Relaxed crystal structures

Bi6O8Se (P4/mmm), relaxed in r2SCAN+rVV10:
{"group": "P4/mmm", "cell": {"a": 5.531, "c": 9.229}, "sites": [["Bi", "1a", 0, 0, 0], ["Bi", "1c", 0.5, 0.5, 0], ["Bi", "4i", 0, 0.5, 0.2792], ["O", "8r", 0.2522, 0.2522, 0.1611], ["Se", "1b", 0, 0, 0.5]]}

Bi2O3 (Ia-3), relaxed in r2SCAN+rVV10:
{"group": "Ia-3", "cell": {"a": 11.075}, "sites": [["Bi", "8b", 0.25, 0.25, 0.25], ["Bi", "24d", 0.9759, 0, 0.25], ["O", "48e", 0.3992, 0.1561, 0.3769]]}

Bi2O3 (Pa-3), relaxed in r2SCAN+rVV10:
{"group": "Pa-3", "cell": {"a": 11.224}, "sites": [["Bi", "8c", 0.246, 0.246, 0.246], ["Bi", "24d", 0.006, 0.2426, 0.9827], ["O", "24d", 0.0835, 0.6287, 0.3806], ["O", "24d", 0.1434, 0.1855, 0.6004]]}

Bi2O3 (P21/c), relaxed in r2SCAN+D4:
{"group": "P2_1/c", "cell": {"a": 5.861, "b": 8.124, "c": 7.475, "beta": 112.84}, "sites": [["Bi", "4e", 0.0232, 0.1847, 0.3631], ["Bi", "4e", 0.4596, 0.5437, 0.7234], ["O", "4e", 0.2311, 0.53, 0.9899], ["O", "4e", 0.2651, 0.5484, 0.3738], ["O", "4e", 0.2769, 0.1985, 0.2082]]}

BiO2 (Pna21), relaxed in r2SCAN+rVV10:
{"group": "Pna2_1", "cell": {"a": 5.716, "b": 5.074, "c": 12.005}, "sites": [["Bi", "4a", 0.9728, 0.0221, 0.008], ["Bi", "4a", 0.389, -0.0026, 0.2541], ["O", "4a", 0.3136, 0.1597, 0.0985], ["O", "4a", 0.1717, 0.6997, 0.1834], ["O", "4a", 0.0903, 0.1951, 0.3195], ["O", "4a", 0.3526, 0.8278, 0.4126]]}

Bi4O7 (P-1), relaxed in r2SCAN+D4:
{"group": "P-1", "cell": {"a": 6.736, "b": 6.968, "c": 7.799, "alpha": 72.56, "beta": 88.81, "gamma": 76.84}, "sites": [["Bi", "1a", 0, 0, 0], ["Bi", "1b", 0, 0, 0.5], ["Bi", "2i", 0.5189, -0.0073, 0.2421], ["Bi", "2i", 0.2625, 0.4861, 0.3817], ["Bi", "2i", 0.273, 0.5153, 0.8764], ["O", "2i", 0.8891, 0.0894, 0.2264], ["O", "2i", 0.2846, 0.0698, 0.0234], ["O", "2i", 0.1047, 0.6822, 0.1314], ["O", "2i", 0.9017, 0.3198, 0.4649], ["O", "2i", 0.7123, 0.9556, 0.5618], ["O", "2i", 0.4756, 0.3757, 0.6909], ["O", "2i", 0.4742, 0.339, 0.1327]]}

SeO2 (P212121), relaxed in r2SCAN+D4:
{"group": "P2_12_12_1", "cell": {"a": 4.281, "b": 5.68, "c": 7.246}, "sites": [["Se", "4a", 0.2624, 0.1029, 0.1231], ["O", "4a", 0.4245, 0.2177, 0.3035], ["O", "4a", 0.5442, 0.1257, 0.9431]]}
